Relaxed structures from a DFT study of the reaction SnH4(g) + H* → SnH3* + H2(g) (exchange with a surface group; the two bonds swap partners) at a surface Si atom that is rebonded to a step on H-covered Si(001)-2×1 with rebonded SB steps

They can include metastable forms and reference structures, such as a clean host or a free molecule. Learned potentials proposed many of the starting structures, and made any amorphous part.

A slab (H96Si204Sn), relaxed in r2SCAN+rVV10 with the first 128 atoms held:
301
Lattice="15.3748 0 0 0 30.7495 0 0 0 25" pbc="T T F"
H 1.922 0.789 6
H 5.766 0.789 6
H 9.609 0.789 6
H 13.453 0.789 6
H 1.922 3.055 6
H 5.766 3.055 6
H 9.609 3.055 6
H 13.453 3.055 6
H 1.922 4.633 6
H 5.766 4.633 6
H 9.609 4.633 6
H 13.453 4.633 6
H 1.922 6.899 6
H 5.766 6.899 6
H 9.609 6.899 6
H 13.453 6.899 6
H 1.922 8.476 6
H 5.766 8.476 6
H 9.609 8.476 6
H 13.453 8.476 6
H 1.922 10.742 6
H 5.766 10.742 6
H 9.609 10.742 6
H 13.453 10.742 6
H 1.922 12.32 6
H 5.766 12.32 6
H 9.609 12.32 6
H 13.453 12.32 6
H 1.922 14.586 6
H 5.766 14.586 6
H 9.609 14.586 6
H 13.453 14.586 6
H 1.922 16.164 6
H 5.766 16.164 6
H 9.609 16.164 6
H 13.453 16.164 6
H 1.922 18.43 6
H 5.766 18.43 6
H 9.609 18.43 6
H 13.453 18.43 6
H 1.922 20.007 6
H 5.766 20.007 6
H 9.609 20.007 6
H 13.453 20.007 6
H 1.922 22.273 6
H 5.766 22.273 6
H 9.609 22.273 6
H 13.453 22.273 6
H 1.922 23.851 6
H 5.766 23.851 6
H 9.609 23.851 6
H 13.453 23.851 6
H 1.922 26.117 6
H 5.766 26.117 6
H 9.609 26.117 6
H 13.453 26.117 6
H 1.922 27.695 6
H 5.766 27.695 6
H 9.609 27.695 6
H 13.453 27.695 6
H 1.922 29.961 6
H 5.766 29.961 6
H 9.609 29.961 6
H 13.453 29.961 6
Si 1.922 1.922 6.968
Si 5.766 1.922 6.968
Si 9.609 1.922 6.968
Si 13.453 1.922 6.968
Si 1.922 5.766 6.968
Si 5.766 5.766 6.968
Si 9.609 5.766 6.968
Si 13.453 5.766 6.968
Si 1.922 9.609 6.968
Si 5.766 9.609 6.968
Si 9.609 9.609 6.968
Si 13.453 9.609 6.968
Si 1.922 13.453 6.968
Si 5.766 13.453 6.968
Si 9.609 13.453 6.968
Si 13.453 13.453 6.968
Si 1.922 17.297 6.968
Si 5.766 17.297 6.968
Si 9.609 17.297 6.968
Si 13.453 17.297 6.968
Si 1.922 21.14 6.968
Si 5.766 21.14 6.968
Si 9.609 21.14 6.968
Si 13.453 21.14 6.968
Si 1.922 24.984 6.968
Si 5.766 24.984 6.968
Si 9.609 24.984 6.968
Si 13.453 24.984 6.968
Si 1.922 28.828 6.968
Si 5.766 28.828 6.968
Si 9.609 28.828 6.968
Si 13.453 28.828 6.968
Si 0 1.922 8.327
Si 3.844 1.922 8.327
Si 7.687 1.922 8.327
Si 11.531 1.922 8.327
Si 0 5.766 8.327
Si 3.844 5.766 8.327
Si 7.687 5.766 8.327
Si 11.531 5.766 8.327
Si 0 9.609 8.327
Si 3.844 9.609 8.327
Si 7.687 9.609 8.327
Si 11.531 9.609 8.327
Si 0 13.453 8.327
Si 3.844 13.453 8.327
Si 7.687 13.453 8.327
Si 11.531 13.453 8.327
Si 0 17.297 8.327
Si 3.844 17.297 8.327
Si 7.687 17.297 8.327
Si 11.531 17.297 8.327
Si 0 21.14 8.327
Si 3.844 21.14 8.327
Si 7.687 21.14 8.327
Si 11.531 21.14 8.327
Si 0 24.984 8.327
Si 3.844 24.984 8.327
Si 7.687 24.984 8.327
Si 11.531 24.984 8.327
Si 0 28.828 8.327
Si 3.844 28.828 8.327
Si 7.687 28.828 8.327
Si 11.531 28.828 8.327
Si 0 3.844 9.63
Si 3.844 3.844 9.63
Si 7.688 3.844 9.63
Si 11.531 3.844 9.63
Si 3.863 11.526 9.615
Si 7.668 11.526 9.616
Si 11.551 11.526 9.615
Si 15.355 11.526 9.616
Si 3.863 26.911 9.616
Si 7.668 26.911 9.616
Si 11.551 26.911 9.616
Si 15.355 26.911 9.616
Si 3.869 15.38 9.669
Si 7.662 15.38 9.669
Si 11.557 15.381 9.668
Si 15.35 15.381 9.669
Si 3.877 19.219 9.711
Si 7.655 19.218 9.711
Si 11.564 19.219 9.711
Si 15.342 19.218 9.711
Si 3.869 23.057 9.669
Si 7.663 23.056 9.669
Si 11.556 23.057 9.669
Si 15.35 23.057 9.669
Si 3.846 7.718 9.795
Si 7.685 7.718 9.794
Si 11.533 7.718 9.794
Si 15.373 7.718 9.795
Si 3.846 30.719 9.795
Si 7.685 30.719 9.795
Si 11.533 30.719 9.795
Si 15.373 30.719 9.795
Si 1.922 3.844 10.944
Si 5.766 3.844 10.944
Si 9.609 3.843 10.944
Si 13.453 3.843 10.944
Si 1.922 11.497 10.869
Si 9.61 11.497 10.868
Si 1.922 26.94 10.869
Si 9.609 26.94 10.869
Si 5.765 11.581 10.958
Si 13.453 11.58 10.958
Si 1.922 15.381 10.952
Si 9.61 15.382 10.951
Si 1.922 19.218 11.007
Si 9.61 19.219 11.006
Si 1.922 23.056 10.953
Si 9.609 23.056 10.953
Si 5.766 26.857 10.958
Si 13.453 26.857 10.958
Si 5.765 15.427 11.074
Si 13.453 15.428 11.073
Si 5.766 23.009 11.073
Si 13.453 23.009 11.073
Si 1.922 7.758 11.234
Si 5.765 7.779 11.245
Si 9.61 7.757 11.233
Si 13.453 7.778 11.245
Si 5.765 19.218 11.174
Si 13.453 19.218 11.174
Si 1.922 30.679 11.234
Si 5.766 30.659 11.245
Si 9.609 30.679 11.234
Si 13.453 30.659 11.245
Si 1.922 13.395 12.16
Si 9.611 13.395 12.158
Si 1.922 25.043 12.161
Si 9.609 25.043 12.161
Si 5.765 13.47 12.34
Si 13.453 13.471 12.339
Si 1.922 17.268 12.305
Si 9.61 17.269 12.303
Si 1.922 21.168 12.304
Si 9.609 21.168 12.304
Si 5.766 24.966 12.338
Si 13.453 24.966 12.338
Si 1.922 2.01 12.428
Si 5.766 2.004 12.426
Si 9.61 2.009 12.428
Si 13.453 2.003 12.426
Si 1.922 5.678 12.428
Si 5.766 5.685 12.426
Si 9.61 5.678 12.428
Si 13.453 5.684 12.426
Si 1.923 9.849 12.526
Si 9.61 9.848 12.525
Si 1.922 28.588 12.526
Si 9.609 28.588 12.526
Si 5.765 9.881 12.56
Si 13.452 9.88 12.56
Si 5.765 17.273 12.555
Si 13.453 17.272 12.556
Si 5.765 21.164 12.556
Si 13.453 21.164 12.556
Si 5.766 28.557 12.56
Si 13.453 28.557 12.56
Si -0.001 2.638 13.641
Si 3.845 2.638 13.641
Si 7.686 2.639 13.641
Si 11.533 2.638 13.642
Si -0.002 5.049 13.641
Si 3.845 5.049 13.641
Si 11.533 5.049 13.641
Si 7.686 5.05 13.641
Si 0.063 13.134 13.567
Si 3.78 13.134 13.569
Si 7.754 13.134 13.563
Si 11.468 13.134 13.567
Si 0.063 25.303 13.567
Si 3.781 25.303 13.567
Si 7.75 25.303 13.567
Si 11.469 25.303 13.567
Si 0.024 10.636 13.736
Si 3.819 10.638 13.738
Si 7.712 10.637 13.731
Si 11.507 10.636 13.737
Si 0.024 27.801 13.737
Si 3.82 27.801 13.737
Si 7.711 27.801 13.736
Si 11.508 27.801 13.736
Si 0.116 17.181 13.804
Si 3.728 17.18 13.805
Si 7.803 17.182 13.801
Si 11.416 17.18 13.804
Si 0.115 21.256 13.804
Si 3.729 21.256 13.804
Si 7.803 21.256 13.803
Si 11.416 21.256 13.804
Si 0.712 15.067 14.901
Si 3.133 15.066 14.902
Si 8.398 15.068 14.894
Si 10.819 15.067 14.902
Si 0.711 23.369 14.901
Si 3.132 23.369 14.901
Si 8.399 23.369 14.901
Si 10.819 23.369 14.901
H -0.001 2.113 15.039
H 3.844 2.112 15.039
H 7.686 2.113 15.039
H 11.532 2.112 15.039
H -0.001 5.576 15.039
H 3.845 5.575 15.039
H 7.687 5.577 15.039
H 11.531 5.575 15.039
Si 0.715 19.218 14.98
Si 3.13 19.219 14.981
Si 8.402 19.218 14.98
Si 10.816 19.218 14.98
H 0.04 10.145 15.146
H 7.723 10.148 15.143
H 11.49 10.145 15.147
H 3.803 10.15 15.149
H 0.04 28.293 15.146
H 3.805 28.293 15.146
H 7.728 28.292 15.146
H 11.492 28.293 15.146
H 5.672 12.606 15.866
H 0.228 15.068 16.315
H 3.62 15.062 16.315
H 7.904 15.071 16.306
H 11.299 15.067 16.317
H 0.228 23.369 16.315
H 3.616 23.369 16.314
H 7.915 23.369 16.314
H 11.303 23.369 16.314
H 0.223 19.218 16.391
H 3.622 19.219 16.392
H 7.908 19.216 16.39
H 11.309 19.218 16.391
H 8.048 12.229 17.263
Sn 6.354 12.356 17.418
H 5.718 10.912 18.07
H 5.961 13.673 18.427

A slab (H96Si204Sn), relaxed in r2SCAN+rVV10 with the first 128 atoms held:
301
Lattice="15.3748 0 0 0 30.7495 0 0 0 25" pbc="T T F"
H 1.922 0.789 6
H 5.766 0.789 6
H 9.609 0.789 6
H 13.453 0.789 6
H 1.922 3.055 6
H 5.766 3.055 6
H 9.609 3.055 6
H 13.453 3.055 6
H 1.922 4.633 6
H 5.766 4.633 6
H 9.609 4.633 6
H 13.453 4.633 6
H 1.922 6.899 6
H 5.766 6.899 6
H 9.609 6.899 6
H 13.453 6.899 6
H 1.922 8.476 6
H 5.766 8.476 6
H 9.609 8.476 6
H 13.453 8.476 6
H 1.922 10.742 6
H 5.766 10.742 6
H 9.609 10.742 6
H 13.453 10.742 6
H 1.922 12.32 6
H 5.766 12.32 6
H 9.609 12.32 6
H 13.453 12.32 6
H 1.922 14.586 6
H 5.766 14.586 6
H 9.609 14.586 6
H 13.453 14.586 6
H 1.922 16.164 6
H 5.766 16.164 6
H 9.609 16.164 6
H 13.453 16.164 6
H 1.922 18.43 6
H 5.766 18.43 6
H 9.609 18.43 6
H 13.453 18.43 6
H 1.922 20.007 6
H 5.766 20.007 6
H 9.609 20.007 6
H 13.453 20.007 6
H 1.922 22.273 6
H 5.766 22.273 6
H 9.609 22.273 6
H 13.453 22.273 6
H 1.922 23.851 6
H 5.766 23.851 6
H 9.609 23.851 6
H 13.453 23.851 6
H 1.922 26.117 6
H 5.766 26.117 6
H 9.609 26.117 6
H 13.453 26.117 6
H 1.922 27.695 6
H 5.766 27.695 6
H 9.609 27.695 6
H 13.453 27.695 6
H 1.922 29.961 6
H 5.766 29.961 6
H 9.609 29.961 6
H 13.453 29.961 6
Si 1.922 1.922 6.968
Si 5.766 1.922 6.968
Si 9.609 1.922 6.968
Si 13.453 1.922 6.968
Si 1.922 5.766 6.968
Si 5.766 5.766 6.968
Si 9.609 5.766 6.968
Si 13.453 5.766 6.968
Si 1.922 9.609 6.968
Si 5.766 9.609 6.968
Si 9.609 9.609 6.968
Si 13.453 9.609 6.968
Si 1.922 13.453 6.968
Si 5.766 13.453 6.968
Si 9.609 13.453 6.968
Si 13.453 13.453 6.968
Si 1.922 17.297 6.968
Si 5.766 17.297 6.968
Si 9.609 17.297 6.968
Si 13.453 17.297 6.968
Si 1.922 21.14 6.968
Si 5.766 21.14 6.968
Si 9.609 21.14 6.968
Si 13.453 21.14 6.968
Si 1.922 24.984 6.968
Si 5.766 24.984 6.968
Si 9.609 24.984 6.968
Si 13.453 24.984 6.968
Si 1.922 28.828 6.968
Si 5.766 28.828 6.968
Si 9.609 28.828 6.968
Si 13.453 28.828 6.968
Si 0 1.922 8.327
Si 3.844 1.922 8.327
Si 7.687 1.922 8.327
Si 11.531 1.922 8.327
Si 0 5.766 8.327
Si 3.844 5.766 8.327
Si 7.687 5.766 8.327
Si 11.531 5.766 8.327
Si 0 9.609 8.327
Si 3.844 9.609 8.327
Si 7.687 9.609 8.327
Si 11.531 9.609 8.327
Si 0 13.453 8.327
Si 3.844 13.453 8.327
Si 7.687 13.453 8.327
Si 11.531 13.453 8.327
Si 0 17.297 8.327
Si 3.844 17.297 8.327
Si 7.687 17.297 8.327
Si 11.531 17.297 8.327
Si 0 21.14 8.327
Si 3.844 21.14 8.327
Si 7.687 21.14 8.327
Si 11.531 21.14 8.327
Si 0 24.984 8.327
Si 3.844 24.984 8.327
Si 7.687 24.984 8.327
Si 11.531 24.984 8.327
Si 0 28.828 8.327
Si 3.844 28.828 8.327
Si 7.687 28.828 8.327
Si 11.531 28.828 8.327
Si 0 3.844 9.63
Si 3.843 3.844 9.63
Si 7.687 3.844 9.63
Si 11.531 3.844 9.63
Si 3.863 11.526 9.615
Si 7.668 11.526 9.616
Si 11.55 11.526 9.616
Si 15.356 11.526 9.615
Si 3.863 26.91 9.616
Si 7.668 26.911 9.616
Si 11.551 26.911 9.616
Si 15.355 26.911 9.616
Si 3.869 15.38 9.669
Si 7.663 15.38 9.669
Si 11.555 15.38 9.669
Si 15.35 15.381 9.668
Si 3.876 19.218 9.711
Si 7.654 19.219 9.71
Si 11.564 19.218 9.711
Si 15.342 19.218 9.711
Si 3.869 23.057 9.669
Si 7.663 23.057 9.669
Si 11.556 23.057 9.669
Si 15.35 23.056 9.669
Si 3.845 7.718 9.794
Si 7.685 7.718 9.794
Si 11.533 7.718 9.794
Si 15.373 7.717 9.794
Si 3.846 30.719 9.794
Si 7.686 30.719 9.794
Si 11.533 30.719 9.794
Si 15.373 30.719 9.794
Si 1.922 3.844 10.944
Si 5.765 3.844 10.944
Si 9.609 3.843 10.944
Si 13.453 3.843 10.944
Si 1.922 11.497 10.869
Si 9.609 11.496 10.87
Si 1.922 26.94 10.869
Si 9.609 26.94 10.869
Si 5.765 11.58 10.957
Si 13.454 11.58 10.956
Si 1.922 15.381 10.953
Si 9.609 15.38 10.956
Si 1.922 19.218 11.006
Si 9.609 19.218 11.005
Si 1.922 23.056 10.953
Si 9.609 23.056 10.953
Si 5.766 26.857 10.958
Si 13.453 26.857 10.958
Si 5.766 15.429 11.073
Si 13.453 15.429 11.072
Si 5.766 23.009 11.073
Si 13.453 23.009 11.073
Si 1.922 7.758 11.234
Si 5.765 7.777 11.244
Si 9.609 7.757 11.235
Si 13.454 7.776 11.243
Si 5.765 19.219 11.174
Si 13.453 19.219 11.174
Si 1.922 30.679 11.234
Si 5.766 30.659 11.245
Si 9.609 30.679 11.234
Si 13.453 30.659 11.245
Si 1.922 13.393 12.161
Si 9.609 13.391 12.164
Si 1.922 25.043 12.161
Si 9.609 25.043 12.161
Si 5.766 13.471 12.337
Si 13.455 13.471 12.335
Si 1.922 17.269 12.304
Si 9.608 17.27 12.305
Si 1.922 21.168 12.304
Si 9.609 21.168 12.304
Si 5.766 24.967 12.338
Si 13.453 24.967 12.338
Si 1.922 2.01 12.428
Si 5.766 2.003 12.426
Si 9.609 2.01 12.429
Si 13.453 2.003 12.427
Si 1.922 5.678 12.428
Si 5.765 5.684 12.426
Si 9.609 5.677 12.428
Si 13.453 5.684 12.426
Si 1.922 9.849 12.525
Si 9.608 9.848 12.528
Si 1.922 28.588 12.525
Si 9.609 28.588 12.525
Si 5.766 9.878 12.558
Si 13.455 9.877 12.556
Si 5.766 17.273 12.556
Si 13.453 17.273 12.556
Si 5.765 21.165 12.556
Si 13.453 21.165 12.556
Si 5.766 28.558 12.559
Si 13.453 28.558 12.559
Si -0.001 2.638 13.642
Si 3.845 2.638 13.641
Si 7.686 2.638 13.642
Si 11.533 2.638 13.642
Si 3.845 5.049 13.641
Si 7.686 5.05 13.642
Si 11.532 5.049 13.641
Si 15.373 5.049 13.641
Si 0.062 13.134 13.567
Si 3.782 13.134 13.566
Si 7.747 13.132 13.569
Si 11.474 13.133 13.565
Si 0.062 25.303 13.567
Si 3.781 25.303 13.567
Si 7.75 25.304 13.567
Si 11.469 25.304 13.567
Si 0.023 10.635 13.736
Si 3.821 10.635 13.735
Si 7.707 10.635 13.737
Si 11.511 10.636 13.729
Si 0.024 27.802 13.736
Si 3.82 27.802 13.736
Si 7.711 27.802 13.736
Si 11.507 27.802 13.736
Si 0.116 17.18 13.804
Si 3.728 17.181 13.804
Si 7.802 17.182 13.806
Si 11.416 17.185 13.804
Si 0.116 21.256 13.804
Si 3.728 21.256 13.804
Si 7.803 21.257 13.803
Si 11.415 21.258 13.803
Si 0.711 15.067 14.901
Si 3.132 15.067 14.9
Si 8.398 15.067 14.899
Si 10.819 15.07 14.892
Si 0.712 23.37 14.9
Si 3.132 23.37 14.9
Si 8.399 23.371 14.9
Si 10.819 23.371 14.9
H 0 2.112 15.039
H 3.844 2.112 15.039
H 7.687 2.112 15.039
H 11.532 2.112 15.039
H -0.001 5.575 15.039
H 3.844 5.575 15.039
H 7.686 5.576 15.039
H 11.532 5.575 15.039
Si 0.715 19.218 14.98
Si 3.129 19.218 14.98
Si 8.401 19.221 14.981
Si 10.816 19.221 14.981
H 0.038 10.143 15.145
H 3.806 10.143 15.145
H 7.718 10.144 15.147
H 11.498 10.142 15.139
H 0.04 28.293 15.146
H 3.804 28.293 15.146
H 7.727 28.293 15.146
H 11.492 28.293 15.146
H 9.499 12.341 16.096
H 0.226 15.067 16.314
H 3.617 15.067 16.313
H 7.919 15.063 16.314
H 11.3 15.061 16.308
H 0.227 23.37 16.313
H 3.616 23.369 16.313
H 7.914 23.37 16.313
H 11.304 23.37 16.313
H 0.221 19.219 16.39
H 3.623 19.219 16.39
H 7.908 19.221 16.391
H 11.31 19.22 16.391
H 12.002 12.225 17.306
Sn 10.326 12.042 17.568
H 9.986 10.452 18.087
H 9.79 13.163 18.736

A slab (H96Si204Sn), relaxed in r2SCAN+rVV10 with the first 128 atoms held:
301
Lattice="15.3748 0 0 0 30.7495 0 0 0 25" pbc="T T F"
H 1.922 0.789 6
H 5.766 0.789 6
H 9.609 0.789 6
H 13.453 0.789 6
H 1.922 3.055 6
H 5.766 3.055 6
H 9.609 3.055 6
H 13.453 3.055 6
H 1.922 4.633 6
H 5.766 4.633 6
H 9.609 4.633 6
H 13.453 4.633 6
H 1.922 6.899 6
H 5.766 6.899 6
H 9.609 6.899 6
H 13.453 6.899 6
H 1.922 8.476 6
H 5.766 8.476 6
H 9.609 8.476 6
H 13.453 8.476 6
H 1.922 10.742 6
H 5.766 10.742 6
H 9.609 10.742 6
H 13.453 10.742 6
H 1.922 12.32 6
H 5.766 12.32 6
H 9.609 12.32 6
H 13.453 12.32 6
H 1.922 14.586 6
H 5.766 14.586 6
H 9.609 14.586 6
H 13.453 14.586 6
H 1.922 16.164 6
H 5.766 16.164 6
H 9.609 16.164 6
H 13.453 16.164 6
H 1.922 18.43 6
H 5.766 18.43 6
H 9.609 18.43 6
H 13.453 18.43 6
H 1.922 20.007 6
H 5.766 20.007 6
H 9.609 20.007 6
H 13.453 20.007 6
H 1.922 22.273 6
H 5.766 22.273 6
H 9.609 22.273 6
H 13.453 22.273 6
H 1.922 23.851 6
H 5.766 23.851 6
H 9.609 23.851 6
H 13.453 23.851 6
H 1.922 26.117 6
H 5.766 26.117 6
H 9.609 26.117 6
H 13.453 26.117 6
H 1.922 27.695 6
H 5.766 27.695 6
H 9.609 27.695 6
H 13.453 27.695 6
H 1.922 29.961 6
H 5.766 29.961 6
H 9.609 29.961 6
H 13.453 29.961 6
Si 1.922 1.922 6.968
Si 5.766 1.922 6.968
Si 9.609 1.922 6.968
Si 13.453 1.922 6.968
Si 1.922 5.766 6.968
Si 5.766 5.766 6.968
Si 9.609 5.766 6.968
Si 13.453 5.766 6.968
Si 1.922 9.609 6.968
Si 5.766 9.609 6.968
Si 9.609 9.609 6.968
Si 13.453 9.609 6.968
Si 1.922 13.453 6.968
Si 5.766 13.453 6.968
Si 9.609 13.453 6.968
Si 13.453 13.453 6.968
Si 1.922 17.297 6.968
Si 5.766 17.297 6.968
Si 9.609 17.297 6.968
Si 13.453 17.297 6.968
Si 1.922 21.14 6.968
Si 5.766 21.14 6.968
Si 9.609 21.14 6.968
Si 13.453 21.14 6.968
Si 1.922 24.984 6.968
Si 5.766 24.984 6.968
Si 9.609 24.984 6.968
Si 13.453 24.984 6.968
Si 1.922 28.828 6.968
Si 5.766 28.828 6.968
Si 9.609 28.828 6.968
Si 13.453 28.828 6.968
Si 0 1.922 8.327
Si 3.844 1.922 8.327
Si 7.687 1.922 8.327
Si 11.531 1.922 8.327
Si 0 5.766 8.327
Si 3.844 5.766 8.327
Si 7.687 5.766 8.327
Si 11.531 5.766 8.327
Si 0 9.609 8.327
Si 3.844 9.609 8.327
Si 7.687 9.609 8.327
Si 11.531 9.609 8.327
Si 0 13.453 8.327
Si 3.844 13.453 8.327
Si 7.687 13.453 8.327
Si 11.531 13.453 8.327
Si 0 17.297 8.327
Si 3.844 17.297 8.327
Si 7.687 17.297 8.327
Si 11.531 17.297 8.327
Si 0 21.14 8.327
Si 3.844 21.14 8.327
Si 7.687 21.14 8.327
Si 11.531 21.14 8.327
Si 0 24.984 8.327
Si 3.844 24.984 8.327
Si 7.687 24.984 8.327
Si 11.531 24.984 8.327
Si 0 28.828 8.327
Si 3.844 28.828 8.327
Si 7.687 28.828 8.327
Si 11.531 28.828 8.327
Si 0 3.844 9.63
Si 3.843 3.844 9.63
Si 7.688 3.844 9.63
Si 11.531 3.844 9.63
Si 3.863 11.526 9.615
Si 7.668 11.526 9.616
Si 11.551 11.526 9.616
Si 15.355 11.526 9.616
Si 3.863 26.911 9.616
Si 7.668 26.911 9.616
Si 11.551 26.911 9.616
Si 15.355 26.911 9.616
Si 3.868 15.381 9.668
Si 7.663 15.38 9.669
Si 11.555 15.38 9.669
Si 15.35 15.381 9.669
Si 3.877 19.219 9.711
Si 7.655 19.219 9.711
Si 11.564 19.219 9.71
Si 15.342 19.218 9.711
Si 3.869 23.057 9.669
Si 7.663 23.057 9.669
Si 11.556 23.057 9.669
Si 15.35 23.057 9.669
Si 3.845 7.718 9.794
Si 7.686 7.718 9.794
Si 11.533 7.718 9.794
Si 15.373 7.718 9.794
Si 3.846 30.719 9.794
Si 7.685 30.719 9.794
Si 11.533 30.719 9.794
Si 15.373 30.719 9.794
Si 1.922 3.844 10.944
Si 5.765 3.843 10.944
Si 9.609 3.844 10.944
Si 13.453 3.844 10.944
Si 1.922 11.497 10.869
Si 9.61 11.497 10.87
Si 1.922 26.94 10.869
Si 9.609 26.94 10.869
Si 5.765 11.58 10.957
Si 13.453 11.58 10.958
Si 1.922 15.381 10.953
Si 9.609 15.38 10.955
Si 1.922 19.218 11.006
Si 9.61 19.218 11.005
Si 1.922 23.056 10.953
Si 9.609 23.056 10.953
Si 5.766 26.857 10.958
Si 13.453 26.857 10.958
Si 5.765 15.429 11.072
Si 13.453 15.429 11.073
Si 5.766 23.009 11.073
Si 13.453 23.009 11.073
Si 1.922 7.758 11.234
Si 5.765 7.776 11.244
Si 9.61 7.757 11.235
Si 13.453 7.777 11.244
Si 5.766 19.219 11.174
Si 13.453 19.219 11.174
Si 1.922 30.679 11.234
Si 5.765 30.659 11.245
Si 9.609 30.679 11.234
Si 13.453 30.659 11.245
Si 1.922 13.394 12.161
Si 9.61 13.392 12.165
Si 1.922 25.043 12.161
Si 9.609 25.043 12.161
Si 5.764 13.471 12.336
Si 13.452 13.471 12.337
Si 1.922 17.269 12.304
Si 9.61 17.27 12.304
Si 1.922 21.168 12.304
Si 9.609 21.168 12.303
Si 5.766 24.967 12.338
Si 13.453 24.967 12.338
Si 1.922 2.01 12.428
Si 5.765 2.003 12.426
Si 9.609 2.009 12.428
Si 13.453 2.003 12.426
Si 1.922 5.678 12.428
Si 5.765 5.683 12.426
Si 9.609 5.677 12.429
Si 13.453 5.684 12.426
Si 1.922 9.849 12.526
Si 9.611 9.848 12.526
Si 1.922 28.588 12.525
Si 9.609 28.588 12.525
Si 5.764 9.877 12.557
Si 13.453 9.878 12.558
Si 5.766 17.273 12.556
Si 13.452 17.273 12.556
Si 5.766 21.165 12.556
Si 13.453 21.165 12.556
Si 5.765 28.557 12.559
Si 13.453 28.558 12.559
Si 3.845 2.638 13.641
Si 7.686 2.638 13.641
Si 11.533 2.638 13.641
Si 15.373 2.638 13.641
Si 3.845 5.049 13.641
Si 7.685 5.049 13.641
Si 11.533 5.049 13.641
Si 15.373 5.049 13.641
Si 0.062 13.134 13.566
Si 3.781 13.134 13.567
Si 7.746 13.134 13.566
Si 11.471 13.132 13.57
Si 0.062 25.303 13.567
Si 3.781 25.303 13.567
Si 7.75 25.304 13.567
Si 11.469 25.304 13.567
Si 0.023 10.635 13.736
Si 3.821 10.636 13.737
Si 7.709 10.636 13.73
Si 11.511 10.635 13.738
Si 0.024 27.802 13.736
Si 3.82 27.802 13.736
Si 7.711 27.802 13.736
Si 11.507 27.802 13.736
Si 0.115 17.181 13.804
Si 3.728 17.181 13.804
Si 7.803 17.185 13.804
Si 11.416 17.182 13.805
Si 0.116 21.256 13.803
Si 3.728 21.256 13.804
Si 7.803 21.257 13.803
Si 11.416 21.257 13.803
Si 0.712 15.067 14.9
Si 3.132 15.067 14.901
Si 8.399 15.071 14.894
Si 10.821 15.068 14.9
Si 0.712 23.37 14.9
Si 3.132 23.37 14.9
Si 8.399 23.37 14.9
Si 10.82 23.37 14.9
H -0.001 2.112 15.039
H 3.845 2.112 15.039
H 7.686 2.112 15.039
H 11.532 2.112 15.039
H -0.001 5.575 15.039
H 3.845 5.575 15.039
H 7.685 5.574 15.039
H 11.532 5.575 15.039
Si 0.715 19.218 14.98
Si 3.129 19.219 14.98
Si 8.402 19.221 14.981
Si 10.817 19.22 14.981
H 0.038 10.144 15.145
H 3.806 10.144 15.146
H 7.723 10.14 15.14
H 11.498 10.144 15.148
H 0.04 28.293 15.146
H 3.804 28.293 15.146
H 7.727 28.293 15.146
H 11.491 28.293 15.146
H 9.743 12.365 16.111
H 0.227 15.067 16.313
H 3.617 15.067 16.314
H 7.916 15.065 16.31
H 11.3 15.066 16.315
H 0.227 23.369 16.314
H 3.617 23.369 16.314
H 7.915 23.37 16.313
H 11.304 23.37 16.313
H 0.221 19.219 16.39
H 3.623 19.219 16.39
H 7.908 19.22 16.391
H 11.31 19.221 16.391
H 7.251 12.196 17.331
Sn 8.928 11.994 17.572
H 9.27 10.381 18.01
H 9.475 13.057 18.789
